Relaxed point defects in MgGa2Se4 (I-4)

Each is one defect in a periodic cell, named by the atoms that it adds and removes. Nearby atoms may have rearranged, and its site needn't be the most stable one. Unless it was free, the lattice is the bulk crystal's, which may come from another functional.

One Se vacancy (Ga18Mg9Se35), relaxed in r2SCAN:
62
Lattice="0 0 -10.8046 8.6428 -8.6428 -5.4023 -17.2855 0 10.8046" pbc="T T T"
Ga 2.902 -8.611 -10.801
Ga 2.911 -2.949 -10.788
Se 4.357 -7.194 -9.47
Se 1.541 -4.332 -9.354
Se -1.589 -7.232 -9.343
Se -1.587 -1.557 -9.277
Ga 5.808 -8.607 -8.155
Ga -0.026 -8.613 -8.094
Ga 0.033 -2.934 -8.083
Se 1.393 -7.107 -6.839
Se -1.388 -4.432 -6.834
Se 4.411 -4.437 -6.814
Se -4.388 -1.361 -6.841
Se -4.72 -7.079 -6.493
Mg -2.939 -8.607 -5.391
Ga 0 -5.773 -5.381
Mg -2.914 -2.909 -5.395
Ga -6.221 -5.732 -4.948
Se -1.321 -1.35 -4.04
Se 4.446 -7.157 -3.936
Se -1.367 -7.148 -3.934
Se -10.07 -4.388 -3.926
Se -4.448 -4.354 -3.903
Se 1.351 -4.372 -3.946
Se -7.113 -1.332 -3.946
Ga -8.156 -5.709 -3.075
Ga 2.891 -5.766 -2.711
Ga -2.92 -5.75 -2.701
Se -9.677 -7.215 -1.713
Se -4.336 -7.275 -1.464
Se 1.497 -7.293 -1.458
Se -12.986 -4.235 -1.488
Se -7.134 -4.124 -1.475
Se 1.499 -1.626 -1.462
Se -4.227 -1.484 -1.457
Se -1.521 -4.226 -1.434
Se -10.052 -1.502 -1.438
Mg -11.332 -5.804 -0.238
Mg -0.27 -0.346 -0.223
Ga -8.566 -8.624 -0.104
Ga -2.945 -8.625 0.001
Mg -0.027 -5.782 -0.009
Mg -5.791 -5.725 0.017
Ga -8.628 -2.883 -0.033
Ga -2.943 -2.926 0.029
Mg -5.753 -0.004 0.018
Se -7.32 -7.242 1.448
Se -9.978 -4.3 1.395
Se -4.255 -4.306 1.519
Se -13.055 -1.538 1.45
Se -7.293 -1.508 1.46
Ga -11.51 -2.925 2.682
Ga -5.817 -8.582 2.783
Ga -5.808 -2.915 2.77
Se -15.818 -1.386 3.9
Se -10.193 -1.303 3.924
Se -10.066 -7.092 3.964
Se -7.245 -4.383 4.04
Mg -14.364 -2.882 5.438
Mg -8.699 -2.777 5.395
Ga -11.461 -5.746 5.453
Se -12.904 -1.325 6.92
